Relaxed surfaces of CsK6Lu7Hf5O24 (P-1)

Miller indices refer to the conventional cell with roughly a = 5.7 Å, b = 6.6 Å, c = 19.8 Å, alpha = 89.2°, beta = 89.5°, gamma = 90.0°. A slab's termination, or an adsorbate's site, needn't be the most stable one. Unless it was free, the lattice is the bulk crystal's, which may come from another functional.

A (001) slab (2 Cs, 10 Hf, 12 K, 14 Lu and 48 O atoms), relaxed in r2SCAN:
86
Lattice="8.7167 0 0 -1.2657 8.6322 0 0 0 36.2035" pbc="T T F"
Cs 7.453 8.492 8.52
O 1.126 1.222 10.835
O 4.452 2.233 10.798
O 1.869 4.625 10.845
O 4.901 5.618 10.848
O -0.565 6.614 10.819
O 6.913 0.286 10.86
O 7.613 3.39 10.887
O 2.584 7.73 10.9
Lu 2.526 2.709 11.669
Lu 5.641 3.787 11.746
Hf 5.012 0.556 11.786
Hf 0.021 4.882 11.779
Hf 3.148 5.946 11.811
Lu 6.241 7.021 11.826
Hf 8.134 1.655 11.918
Lu 0.669 8.1 11.902
O 3.253 0.958 12.908
O 6.257 1.889 12.925
O 0.636 3.073 12.908
O 3.733 4.223 12.936
O 6.977 5.236 12.914
O 1.256 6.194 12.935
O 4.327 7.389 12.93
O -1.256 8.563 13.047
K 4.487 2.307 14.934
K 1.816 4.543 14.946
K 6.78 0.229 14.983
K 1.314 1.289 14.981
K 5.012 5.573 14.955
K -0.515 6.589 14.978
O 2.523 2.702 16.948
O 6.245 7.013 16.945
O 5.103 0.649 17.026
O 8.058 1.634 17.008
O 5.655 3.716 17.008
O 0.114 4.962 17.027
O 3.067 5.95 17.008
O 0.663 8.03 17.008
Lu 3.17 0.912 18.1
Hf 6.271 1.998 18.102
Lu 0.656 3.083 18.103
Lu 3.776 4.156 18.101
Lu 6.895 5.229 18.103
Hf 1.28 6.314 18.102
Lu 4.382 7.399 18.101
Lu -1.216 8.472 18.103
O 6.887 0.28 19.195
O 4.485 2.361 19.195
O 7.44 3.346 19.177
O 1.897 4.597 19.195
O -0.507 6.677 19.196
O 2.446 7.665 19.177
O 1.303 1.293 19.255
O 5.032 5.614 19.258
K 2.512 2.706 21.222
K 5.763 3.766 21.22
K 3.075 6.039 21.225
K 6.265 7.055 21.249
K 8.056 1.689 21.27
K 0.745 8.084 21.258
O 3.817 4.064 23.156
O 3.19 0.922 23.295
O 6.285 2.106 23.279
O 0.572 3.037 23.295
O 6.95 5.239 23.274
O 1.304 6.433 23.269
O 4.3 7.392 23.29
O -1.173 8.404 23.268
Hf 4.408 2.341 24.286
Lu 1.892 4.527 24.301
Hf 7.531 3.439 24.417
Lu 5.036 5.606 24.377
Hf -0.588 6.681 24.393
Hf 2.539 7.745 24.424
Lu 6.902 0.208 24.457
Lu 1.3 1.286 24.535
O 4.93 0.605 25.316
O 5.629 3.709 25.344
O -0.023 4.897 25.304
O 8.09 1.762 25.406
O 2.7 2.774 25.369
O 3.125 6.014 25.385
O 6.376 7.009 25.356
O 0.691 8.002 25.358
Cs 3.824 4.136 27.683

A (10-2) slab (3 Cs, 15 Hf, 18 K, 21 Lu and 72 O atoms), relaxed in r2SCAN with the first 43 atoms held:
129
Lattice="6.5985 0 0 0.2961 22.9581 0 0 0 29.6928" pbc="T T F"
O 3.534 7.164 13.113
O 3.452 14.327 13.23
O 6.65 7.18 13.261
O 6.755 14.327 13.389
O 3.398 21.648 13.377
Lu 1.811 8.46 13.489
Hf 5.093 8.499 13.46
O 6.842 21.654 13.527
K 1.908 12.118 13.556
K 5.003 12.15 13.592
Lu 1.816 15.792 13.607
Lu 5.094 15.794 13.609
K 1.907 19.436 13.624
Lu 4.803 0.167 13.727
O 6.667 9.932 13.69
K 5.002 19.468 13.66
Hf 1.521 0.129 13.756
O 3.512 9.938 13.84
O 6.753 17.258 13.828
O 6.562 1.447 13.955
O 3.458 17.259 13.986
O 3.08 1.464 14.103
O 5.033 8.534 15.56
O 1.885 8.553 15.679
O 1.868 15.835 15.848
O 5.047 15.835 15.849
O 1.547 0.172 15.894
O 4.759 0.238 15.982
Lu 0.15 9.834 16.003
Hf 3.437 9.847 15.985
K 6.768 13.568 16.005
Lu 6.469 1.67 16.136
Cs 6.609 5.752 16.07
Hf 3.458 17.231 16.07
Lu 6.757 17.231 16.07
K 6.746 20.894 16.135
Hf 3.182 1.657 16.155
O 1.861 11.266 16.158
O 5.072 11.331 16.246
O 1.868 18.626 16.29
O 5.047 18.627 16.292
O 4.734 2.95 16.46
O 1.586 2.97 16.58
O 3.596 4.815 7.807
O 3.448 11.546 8.232
K 5.064 9.304 8.345
O 0.074 4.426 8.474
K 1.849 9.29 8.457
K 1.831 16.477 8.538
O 3.356 18.769 8.526
Lu 1.819 5.615 8.566
O 0.151 11.415 8.629
K 5.056 16.492 8.597
Hf 5.148 5.633 8.652
O 6.673 7.141 8.721
Lu 1.806 12.755 8.797
Lu 5.091 12.753 8.804
O 6.838 18.651 8.83
O 6.744 14.306 8.887
O 3.513 7.278 8.968
O 3.452 14.371 9.045
Lu 5.09 20.037 8.97
Hf 1.806 19.975 9.105
O 6.863 21.345 9.062
O 3.358 21.424 9.228
O 1.903 5.734 10.691
O 5.009 5.693 10.654
O 1.874 12.945 10.932
O 5.024 12.947 10.938
Hf 3.429 7.103 11.006
Cs 0.156 2.93 11.091
Lu 0.157 7.011 11.058
K 0.146 10.626 11.116
Lu 6.75 14.347 11.119
Hf 3.448 14.393 11.118
O 1.832 20.172 11.08
O 5.054 20.278 11.085
Hf 3.483 21.767 11.233
Lu 6.755 21.766 11.195
O 1.829 8.447 11.256
O 5.084 8.496 11.34
K 6.688 17.92 11.302
O 1.852 15.745 11.356
O 5.046 15.746 11.354
O 4.733 0.06 11.518
O 1.586 0.071 11.631
O 3.541 10.026 18.055
O 6.652 10.028 18.198
O 3.459 17.212 18.16
O 3.11 1.565 18.29
O 6.761 17.207 18.322
O 6.542 1.569 18.441
Lu 1.811 11.269 18.441
Hf 5.105 11.318 18.392
K 1.875 15.064 18.431
K 5.043 15.11 18.534
O 6.68 12.797 18.612
Lu 1.814 18.641 18.573
Lu 5.109 18.647 18.574
K 1.89 22.382 18.581
K 5.039 22.434 18.63
Hf 1.514 2.977 18.698
Lu 4.814 3.019 18.667
O 3.499 12.849 18.701
O 6.564 4.346 18.83
O 6.76 20.15 18.763
O 3.088 4.384 18.931
O 3.464 20.172 18.904
O 5.026 11.424 20.448
O 1.895 11.484 20.618
O 1.537 3.05 20.735
Hf 3.433 12.918 20.688
Lu 6.75 12.847 20.76
O 1.861 18.772 20.775
O 5.067 18.772 20.773
O 4.766 3.174 20.886
Lu 6.48 4.628 20.941
Hf 3.208 4.669 20.893
Cs 6.413 8.361 20.898
O 1.862 14.166 20.922
Hf 3.463 20.234 20.879
Lu 6.762 20.239 20.899
O 5.03 14.08 21.118
O 4.752 5.871 21.162
O 1.896 21.478 21.171
O 5.03 21.479 21.177
K 0.227 16.567 21.37
K 6.472 0.959 21.497
O 1.623 5.708 21.485

A (1-21) slab (4 Cs, 20 Hf, 24 K, 28 Lu and 96 O atoms), relaxed in r2SCAN with the first 55 atoms held:
172
Lattice="13.1799 0 0 -4.6391 20.0512 0 0 0 27.656" pbc="T T F"
Hf 0.133 2.976 12.429
Lu 6.737 2.956 12.42
Lu 10.029 3.04 12.413
Hf 3.425 3.085 12.432
Hf -1.506 9.382 12.423
Lu 1.785 9.381 12.433
Lu 5.084 9.382 12.423
Lu 8.383 9.384 12.413
Lu 0.139 15.724 12.433
Hf 6.743 15.679 12.414
Hf -3.145 15.789 12.418
Lu 3.43 15.808 12.427
O 1.801 1.99 13.137
O 0.038 8.185 13.147
O 5.157 14.435 13.134
O 4.978 1.923 13.237
O 11.742 1.891 13.157
O 6.749 8.096 13.199
O 10.102 8.162 13.174
O -1.62 14.496 13.203
O 8.372 14.512 13.161
O 3.453 8.146 13.278
O 1.832 14.505 13.292
O 8.417 1.896 13.352
K 11.724 5.999 13.744
K 10.031 12.358 13.726
K 8.378 6.004 13.822
K 6.725 12.332 13.847
Cs 5.232 19.193 13.834
K 5.072 5.978 13.943
K 3.38 12.337 13.925
O 6.686 16.439 14.316
O 0.091 3.831 14.377
O -1.529 10.19 14.39
O -3.055 16.413 14.431
O 3.543 3.84 14.465
O 6.732 3.823 14.508
O 9.946 3.901 14.534
O 1.885 10.151 14.522
O 5.002 10.174 14.494
O 8.355 10.239 14.469
O 0.122 16.346 14.532
O 3.361 16.444 14.511
Lu 11.673 2.527 15.242
Lu 1.784 2.611 15.235
Lu 0.139 8.955 15.235
Hf 3.429 8.953 15.245
Lu 10.019 8.953 15.245
Hf -1.502 15.25 15.236
Hf 1.79 15.36 15.24
Lu 8.366 15.38 15.249
Hf 5.069 2.547 15.251
Hf 8.36 2.657 15.255
Lu 6.72 8.952 15.255
Lu 5.075 15.295 15.255
K 6.542 12.129 7.116
K -2.809 13.253 8.039
K 8.774 6.584 8.192
O -3.14 16.057 8.321
O 8.219 10.866 8.649
O 5.232 10.94 8.81
O 0.02 4.55 8.922
O 10.015 4.511 8.88
O 3.425 4.625 8.931
O -1.599 11.163 8.924
O 6.677 17.1 8.868
O 3.463 17.182 8.905
O 6.975 4.72 8.977
O 1.811 11.111 8.958
O 0.244 17.313 8.976
Lu 1.803 3.544 9.619
Lu 5.108 3.664 9.65
Lu 3.4 9.982 9.609
Lu 0.128 10.075 9.618
Lu 8.368 15.971 9.589
Lu -1.462 16.186 9.593
Hf 11.662 3.69 9.746
Hf 6.732 9.981 9.737
Lu 10.015 10.016 9.673
Hf 1.791 16.382 9.696
Hf 5.079 16.368 9.728
Hf 8.387 3.555 9.755
O 6.846 2.329 10.322
O 1.792 8.642 10.343
O 5.224 8.632 10.328
O 8.261 8.64 10.275
O 0.264 14.946 10.303
O 10.076 2.341 10.36
O -1.552 8.702 10.431
O 6.559 14.908 10.423
O 3.477 14.999 10.363
Cs 7.129 19.715 10.383
O -0.042 2.312 10.466
O 3.506 2.335 10.535
K 0.038 6.614 10.66
O -3.105 14.796 10.656
K 3.35 6.535 10.764
K 1.806 12.886 10.833
K 5.097 12.863 10.762
K 6.774 6.532 10.898
K -1.455 12.816 11.121
Cs 0.118 19.643 11.132
O 8.376 4.305 11.595
O 11.756 4.342 11.637
O 3.467 10.681 11.63
O 6.738 10.704 11.588
O 8.351 16.795 11.61
O -1.597 16.892 11.628
O 1.778 16.978 11.574
O 5.209 16.984 11.631
O 1.757 4.232 11.651
O 5.035 4.344 11.699
O 0.05 10.63 11.684
O 10.077 10.625 11.703
O 5.021 7.7 15.928
O -3.117 13.981 15.942
O 3.508 1.46 16.031
O -1.531 7.645 15.995
O 8.369 7.61 16.011
O 1.871 7.702 15.969
O 3.359 13.991 16.019
O 6.746 14.004 16.037
O 0.147 14.087 15.992
O 0.144 1.379 16.095
O 9.902 1.425 16.076
O 6.747 1.595 16.086
K 3.39 5.524 16.579
K 10.064 5.5 16.694
Cs -2.78 18.719 16.666
K 0.145 5.464 16.829
K 8.308 11.745 16.844
K -1.424 11.786 16.924
O 5.015 3.565 16.988
K 1.91 11.724 17.031
O 8.511 3.567 17.094
O -1.592 15.984 17.124
O 3.481 9.614 17.214
O 1.938 15.963 17.184
O 1.663 3.407 17.347
O 11.619 3.405 17.304
O 9.874 9.629 17.348
O 0.12 9.675 17.311
O 5.075 15.931 17.279
O 8.266 15.978 17.33
O 6.851 9.613 17.41
Hf 8.361 8.219 17.913
Hf 3.441 14.676 17.914
Hf 6.71 14.746 17.893
Hf 0.163 1.974 17.982
Hf 10.081 2.126 17.982
Lu -1.493 8.304 18.046
Lu 1.792 8.264 18.047
Lu 5.099 8.265 17.976
Lu -3.185 14.641 18.011
Lu 0.139 14.774 18.037
Lu 3.412 2.195 18.073
Lu 6.746 2.471 18.094
O 1.702 1.051 18.693
O 0.123 7.207 18.69
O 9.884 7.221 18.725
O 8.14 13.592 18.697
O -1.497 13.686 18.717
O 1.918 13.758 18.728
O 11.661 1.228 18.771
O 3.506 7.172 18.752
O 6.858 7.234 18.844
O 5.093 13.807 18.788
O 8.569 2.095 19.213
O 5.065 2.397 19.347
K 6.371 11.851 19.686
K 4.724 5.16 19.805
K 8.627 5.254 19.781

A (122) slab (4 Cs, 20 Hf, 24 K, 28 Lu and 96 O atoms), relaxed in r2SCAN with the first 80 atoms held:
172
Lattice="13.1696 0 0 -3.3113 20.5399 0 0 0 30.1932" pbc="T T F"
O 8.193 0.764 12.46
K 1.61 9.342 12.616
K 4.943 9.305 12.69
K 8.337 9.293 12.761
O 0.032 7.108 13.008
Lu 9.863 19.94 12.975
Lu 0.004 20.018 13.003
Hf 3.28 19.965 12.966
Hf 6.585 20.069 12.998
O 3.325 7.15 13.089
O 6.678 7.081 13.108
O 9.793 7.054 13.138
O 8.088 18.824 13.624
O 4.97 18.85 13.562
Lu 1.663 5.783 13.718
Lu 4.962 5.78 13.727
Hf 8.247 5.783 13.718
Lu 11.533 5.785 13.71
O -1.699 13.247 13.709
O 1.651 13.346 13.704
Cs 6.592 16.052 13.718
O -1.637 18.759 13.732
O 1.713 18.858 13.727
O 5.095 13.281 13.813
O 8.214 13.255 13.874
O 0 4.415 14.347
O 6.702 4.511 14.298
O 9.817 4.484 14.328
O 3.294 4.457 14.428
Hf 6.599 12.036 14.438
Lu 0.01 12.087 14.433
Hf 9.904 12.14 14.47
Lu 3.321 12.165 14.461
K 8.158 2.272 14.675
K 11.552 2.26 14.746
K 1.716 2.223 14.821
O 8.302 10.801 14.976
O 0.119 0.019 15.122
O 6.566 0.036 15.104
O 9.886 0.134 15.051
O 1.675 10.683 15.142
O -1.728 10.798 15.071
O 4.995 10.781 15.089
O 3.259 0.016 15.217
K 0.009 8.557 15.447
K 9.845 8.594 15.373
K 3.403 8.545 15.518
Hf -1.654 19.217 15.723
Lu 4.928 19.193 15.732
O 8.267 6.36 15.765
O 11.56 6.402 15.847
Hf 1.651 19.321 15.755
Lu 8.239 19.27 15.76
O 1.744 6.333 15.865
O 4.859 6.306 15.895
O 0.035 18.102 16.319
O 3.154 18.076 16.381
Lu 0.027 5.032 16.484
Hf 3.313 5.035 16.475
Lu 6.599 5.037 16.467
Lu 9.898 5.035 16.475
O 6.536 12.499 16.467
O 9.886 12.598 16.461
Cs 1.657 15.305 16.475
O 6.598 18.012 16.489
O 9.949 18.11 16.484
O 0.161 12.533 16.57
O 3.28 12.507 16.631
O 4.882 3.736 17.085
O 8.235 3.668 17.104
O 1.768 3.763 17.055
O 11.529 3.709 17.185
Hf 1.664 11.288 17.195
Lu 8.245 11.339 17.19
Lu -1.613 11.417 17.218
Hf 4.969 11.392 17.227
K 3.223 1.524 17.432
K 6.617 1.513 17.503
K 9.951 1.475 17.578
O 3.368 10.053 17.733
O 1.815 14.247 8.09
O 8.13 14.579 8.335
O 4.932 14.55 8.404
O -1.601 14.702 8.531
Lu 0.039 13.546 8.952
Lu 9.877 13.624 8.964
Hf 3.346 13.55 9.052
Hf 6.591 13.695 9.107
K 6.234 9.928 9.36
K 0.322 9.897 9.523
O 8.082 12.137 9.583
O 4.98 12.198 9.55
K 9.906 9.887 9.685
O -1.61 12.01 9.656
O 1.747 12.118 9.758
O 11.652 7.705 10.281
O 1.536 7.763 10.431
O 8.291 7.834 10.372
O 4.98 7.854 10.45
Lu 6.614 6.648 11.018
Lu 9.905 6.608 11.024
Lu 3.327 6.675 10.995
O 3.231 13.992 11.009
Hf 0.005 6.649 11.077
O -0.024 13.888 11.097
O 10.024 13.894 11.08
O 6.603 14.062 11.063
Cs -1.543 16.345 11.129
K -0.373 2.903 11.53
O 1.563 5.219 11.526
K 6.911 2.948 11.629
O 4.929 5.196 11.563
O 11.645 5.273 11.557
Hf -1.628 12.583 11.636
O 8.258 5.243 11.692
Lu 4.945 12.724 11.685
Lu 8.256 12.745 11.673
Hf 1.663 12.779 11.689
K 3.346 2.985 11.817
O 5.125 0.444 12.11
O 11.43 0.615 12.334
O 0.065 11.461 12.288
O 1.657 0.685 12.367
O 9.937 11.43 12.401
O 3.226 11.485 12.393
O 6.595 11.376 12.462
O 1.654 19.981 17.732
O 9.904 10.132 17.826
O -1.688 19.927 17.792
O 5.023 19.872 17.8
O 0.13 10.202 17.86
O 8.185 19.896 17.906
O 6.436 10.373 18.083
K 8.215 7.832 18.376
O 3.303 5.574 18.501
Lu -0.006 18.612 18.52
Lu 3.304 18.633 18.508
Hf 6.586 18.578 18.504
O -0.085 5.544 18.637
O 6.632 5.621 18.63
K 4.649 7.869 18.564
Hf 9.877 18.775 18.557
O 9.998 5.598 18.667
K -1.237 7.914 18.663
Hf 11.556 4.168 19.117
Cs 9.792 15.012 19.064
O 1.646 17.295 19.131
O -1.775 17.463 19.113
O 8.273 17.469 19.097
Lu 8.233 4.142 19.198
Lu 1.656 4.209 19.169
Lu 4.946 4.169 19.175
O 5.018 17.365 19.184
O 6.58 2.963 19.743
O 3.269 2.984 19.821
O 10.025 3.055 19.763
O -0.091 3.112 19.912
O 6.502 19.239 20.435
K 1.654 0.93 20.508
O 9.86 19.347 20.538
O 0.167 19.22 20.61
O 3.269 19.159 20.643
K 11.239 0.921 20.67
K 5.326 0.889 20.834
Hf 1.658 17.662 21.086
Hf 4.903 17.807 21.141
Lu -1.628 17.733 21.229
Lu 8.21 17.811 21.241
O 9.85 16.655 21.662
O 3.317 16.807 21.789
O 0.119 16.778 21.858
O 6.434 17.11 22.103

A (122) slab (4 Cs, 20 Hf, 24 K, 28 Lu and 96 O atoms), relaxed in r2SCAN with the first 72 atoms held:
172
Lattice="13.1696 0 0 -3.3113 20.5399 0 0 0 28.1101" pbc="T T F"
Lu 1.638 1.644 11.934
Hf 8.224 1.668 11.925
Lu 4.948 1.722 11.962
Hf 11.529 1.773 11.957
O 1.665 9.352 11.967
O 4.958 9.393 12.048
O 8.311 9.325 12.067
O 11.426 9.298 12.096
O 9.914 0.554 12.52
O 13.033 0.528 12.582
O 3.307 0.463 12.69
O 6.658 0.562 12.685
Lu -0.003 8.028 12.668
Lu 3.296 8.026 12.676
Lu 6.595 8.024 12.685
Hf 9.881 8.026 12.676
O -0.066 15.49 12.668
O 3.284 15.589 12.663
Cs 8.225 18.296 12.676
O 6.728 15.525 12.771
O 9.847 15.499 12.833
O 1.633 6.659 13.305
O 11.45 6.727 13.286
O 8.335 6.755 13.257
O 4.927 6.701 13.386
Lu 1.643 14.33 13.391
Hf 8.232 14.28 13.396
Hf -1.633 14.384 13.428
Lu 4.954 14.408 13.419
K 9.791 4.516 13.634
K 0.015 4.504 13.704
K 3.349 4.467 13.779
O 9.935 13.045 13.934
O 11.519 2.378 14.01
O -0.095 13.042 14.03
O 6.628 13.024 14.048
O 1.752 2.263 14.08
O 8.199 2.28 14.063
O 3.308 12.926 14.1
O 4.892 2.26 14.176
K -1.691 10.838 14.331
K 1.642 10.8 14.406
K 5.036 10.789 14.476
Hf 3.29 0.92 14.682
Lu 9.873 0.896 14.691
Lu 0.014 0.974 14.719
Hf 6.595 1.025 14.714
O 9.9 8.604 14.724
O 0.024 8.645 14.805
O 3.377 8.577 14.824
O 6.492 8.55 14.854
O 1.669 20.346 15.277
O 4.787 20.32 15.339
Lu 1.661 7.276 15.442
Hf 4.946 7.278 15.434
Lu 8.232 7.281 15.425
Lu 11.531 7.278 15.434
O 8.169 14.742 15.425
O -1.65 14.841 15.42
Cs 3.291 17.548 15.434
O 8.231 20.255 15.447
O -1.588 20.354 15.442
O 1.794 14.777 15.528
O 4.913 14.751 15.59
O 3.401 6.007 16.014
O 6.516 5.98 16.044
O 9.869 5.911 16.062
O -0.007 5.953 16.143
Lu 9.879 13.582 16.149
Hf 3.298 13.532 16.154
Hf 6.603 13.636 16.185
Lu 0.02 13.66 16.176
K 0.262 5.809 7.969
K 9.782 5.786 8.216
O 11.685 3.752 8.53
K 1.394 11.866 8.536
O 4.806 3.766 8.698
O 8.3 3.804 8.676
O 1.589 3.837 8.778
O 0.163 9.722 9.075
Lu 6.587 2.631 9.236
O 9.942 9.882 9.224
Lu 9.885 2.564 9.286
Hf 0.002 2.686 9.393
Hf 3.294 2.714 9.366
O 3.124 10.029 9.371
O 6.577 10.097 9.423
O 1.616 1.385 9.74
O 4.736 1.321 9.815
O 8.245 1.285 9.936
O 11.666 1.376 9.946
O -1.443 16.063 9.913
O 4.797 16.078 9.896
Hf 1.674 8.845 10.046
Lu 8.221 8.946 9.964
Lu 11.54 8.873 9.982
Lu 4.969 8.963 9.952
O 1.591 16.088 10.052
Cs 0.227 18.793 10.07
O 8.254 16.353 10.161
O 0.132 7.428 10.503
O 3.192 7.458 10.491
O 6.558 7.473 10.533
O 9.9 7.414 10.633
K 4.983 5.438 10.722
Hf -0.004 15.041 10.74
Hf 3.302 15.206 10.731
Lu 6.599 15.247 10.655
Lu 9.884 15.257 10.697
K 8.194 5.315 11.009
K 1.596 5.375 10.959
O 1.67 13.699 11.155
O 6.668 3.03 11.318
O -0.028 3.134 11.348
O 3.259 3.176 11.302
K 10.023 11.686 11.308
O 4.803 13.761 11.315
O 9.866 3.024 11.391
O 8.269 13.744 11.364
O -1.575 13.757 11.394
K 3.263 11.666 11.496
K 6.635 11.69 11.472
K 8.192 3.614 16.638
K 11.564 3.638 16.615
O 3.232 1.548 16.716
O 6.558 1.561 16.746
O 4.961 12.28 16.719
O 10.024 1.544 16.795
K 4.805 3.618 16.802
O -1.601 12.128 16.808
O 1.685 12.17 16.762
O 8.159 12.275 16.792
O -0.013 1.605 16.955
K 6.633 9.989 17.101
K 0.061 9.93 17.151
Lu 4.943 0.048 17.413
Hf 11.525 0.098 17.379
Hf 1.662 0.263 17.37
K 9.844 9.867 17.388
Lu 8.228 0.057 17.455
O 4.927 7.89 17.477
O 8.269 7.832 17.577
O 11.635 7.846 17.619
O 1.526 7.876 17.607
O 3.262 19.491 17.95
Cs -1.881 17.051 18.04
Lu 3.287 6.432 18.128
Lu 6.606 6.358 18.146
Hf -0.016 6.46 18.065
O 9.924 19.756 18.059
Lu 9.858 6.342 18.158
O 3.161 13.929 18.164
O 6.582 14.02 18.174
O -0.211 19.781 18.197
O 6.719 19.766 18.214
O 10.091 13.983 18.295
O 0.042 13.92 18.37
O 8.25 5.208 18.688
O 11.703 5.276 18.739
Hf -1.637 12.59 18.744
Hf 1.656 12.619 18.717
Lu 4.942 12.741 18.824
O 4.885 5.422 18.886
Lu 8.24 12.673 18.874
O 1.495 5.583 19.035
O 0.068 11.468 19.332
O 6.527 11.501 19.434
O 10.021 11.539 19.412
K 0.263 3.438 19.574
O 3.142 11.552 19.58
K 5.045 9.518 19.894
K 1.395 9.495 20.142

A (121) slab (4 Cs, 20 Hf, 24 K, 28 Lu and 96 O atoms), relaxed in r2SCAN with the first 61 atoms held:
172
Lattice="13.1696 0 0 4.924 19.9831 0 0 0 27.7467" pbc="T T F"
O 1.752 3.576 11.808
O 8.199 3.591 11.788
O 4.892 3.586 11.903
Hf 16.467 15.023 12.307
Hf 6.603 15.131 12.324
Lu 9.879 15.073 12.295
Lu 13.189 15.154 12.311
Lu 8.232 8.731 12.448
Hf 4.946 8.73 12.456
Lu 11.531 8.73 12.456
Lu 14.83 8.729 12.465
Hf 3.29 2.33 12.589
Lu 9.873 2.307 12.601
Hf 6.595 2.437 12.606
Lu 13.184 2.388 12.618
O 5.001 13.874 13.01
O 8.14 13.885 13.105
O 14.863 13.87 13.125
O 6.516 7.528 13.24
O 3.401 7.551 13.206
O 11.543 13.78 13.191
O 4.98 1.308 13.333
O 9.869 7.463 13.268
O 13.162 7.515 13.342
O 8.099 1.291 13.397
O 11.543 1.242 13.514
O 1.724 1.339 13.495
K 6.544 11.743 13.707
K 9.877 11.717 13.786
K 4.857 5.386 13.889
K 13.271 11.715 13.858
Cs 11.526 18.542 13.873
K 8.251 5.384 13.96
K 11.584 5.357 14.039
O 6.585 15.859 14.233
O 10.029 15.81 14.349
O 16.404 15.761 14.252
O 4.966 9.585 14.404
O 13.148 15.792 14.414
O 14.727 9.549 14.54
O 8.259 9.637 14.479
O 11.612 9.572 14.507
O 3.265 3.23 14.622
O 9.988 3.216 14.642
O 6.585 3.32 14.556
O 13.127 3.226 14.737
Lu 4.944 14.712 15.129
Hf 11.533 14.663 15.141
Lu 8.255 14.793 15.145
Hf 14.838 14.771 15.158
Lu 3.298 8.371 15.282
Lu 6.597 8.37 15.29
Lu 9.896 8.369 15.299
Hf 13.182 8.37 15.29
Lu 4.939 1.947 15.435
Hf 11.525 1.969 15.423
Hf 1.661 2.077 15.44
Lu 8.249 2.028 15.452
O 13.236 13.514 15.844
O 16.376 13.524 15.939
O 9.929 13.51 15.959
K 9.692 11.79 7.569
K 8.488 5.886 8.135
K 4.805 5.975 8.324
O 8.402 9.908 8.626
O 6.793 16.389 8.682
O 13.032 16.588 8.743
O 5.002 10.094 8.765
O 9.819 16.48 8.829
O 11.352 10.268 8.886
O 16.497 16.759 8.884
O 6.757 3.934 8.954
O 14.805 10.356 8.962
O 13.028 4.005 9.11
O 3.354 4.058 9.083
O 9.805 4.012 9.168
Lu 4.947 15.703 9.53
Lu 14.822 15.753 9.511
Lu 3.286 9.283 9.645
Lu 13.191 9.301 9.634
Hf 8.242 15.452 9.6
Hf 11.536 15.754 9.621
Lu 6.606 9.193 9.654
Cs 8.317 18.897 9.689
Lu 1.637 2.976 9.79
Hf 9.896 9.219 9.763
Lu 4.957 2.947 9.863
Hf 8.233 2.913 9.913
Hf 11.526 3.016 9.899
O 9.929 14.243 10.2
O 13.017 14.342 10.282
O 8.377 7.852 10.377
O 11.406 7.892 10.37
O 14.783 7.903 10.41
O 6.681 14.27 10.404
O 16.494 14.288 10.359
O 9.869 1.716 10.451
O 13.002 1.717 10.519
O 4.959 7.842 10.503
O 3.316 1.672 10.624
O 6.672 1.744 10.641
K 5.111 12.182 10.567
K 11.476 12.228 10.724
K 14.857 12.24 10.719
K 13.186 5.924 10.895
K 9.802 5.861 11.12
K 3.24 5.836 11.202
Cs 16.428 18.916 11.201
O 8.192 16.242 11.441
O 11.49 16.352 11.515
O 9.87 10.015 11.593
O 13.148 10.015 11.645
O 4.95 16.217 11.615
O 14.938 16.235 11.592
O 11.489 3.738 11.746
O 3.408 9.941 11.669
O 6.524 9.925 11.658
O 11.617 7.151 16.036
O 6.659 13.365 16.02
O 3.187 0.86 16.128
O 13.198 0.888 16.106
O 4.974 7.068 16.064
O 8.245 7.051 16.086
O 14.728 7.169 16.062
O 6.622 0.735 16.177
O 9.935 0.801 16.179
K 14.925 11.28 16.579
Cs 6.476 18.185 16.652
K 4.981 11.165 16.921
K 3.255 4.846 17.05
K 6.621 4.804 16.977
K 8.413 11.2 16.962
O 11.43 15.417 17.042
O 14.833 15.451 17.073
K 12.975 4.861 17.224
O 13.156 9.249 17.21
O 5.132 15.404 17.197
O 8.25 15.443 17.239
O 11.403 2.736 17.342
O 3.37 9.189 17.316
O 1.634 2.814 17.372
O 6.733 9.144 17.376
O 9.772 9.125 17.36
O 5.112 2.726 17.457
O 8.225 2.761 17.561
Hf 9.885 14.295 17.807
Hf 6.583 14.136 17.853
Lu 13.197 14.336 17.9
Hf 8.249 7.756 17.961
Lu 16.461 14.182 17.956
Hf 6.588 1.258 18.103
Hf 9.87 1.345 18.106
Lu 4.957 7.753 18.094
Lu 11.512 7.82 18.066
Lu 14.848 7.822 18.1
Lu 3.302 1.328 18.221
Lu 13.162 1.379 18.216
O 5.094 13.146 18.644
O 14.718 13.106 18.631
O 8.322 13.292 18.734
O 1.63 0.327 18.844
O 3.319 6.738 18.77
O 6.77 6.712 18.775
O 8.25 0.535 18.937
O 9.763 6.895 18.917
O 13.148 6.969 18.95
O 5.066 0.45 18.962
O 11.329 13.453 18.953
O 11.378 0.694 19.111
K 12.914 11.213 19.092
K 8.661 4.758 19.642
K 9.574 12.692 20.786
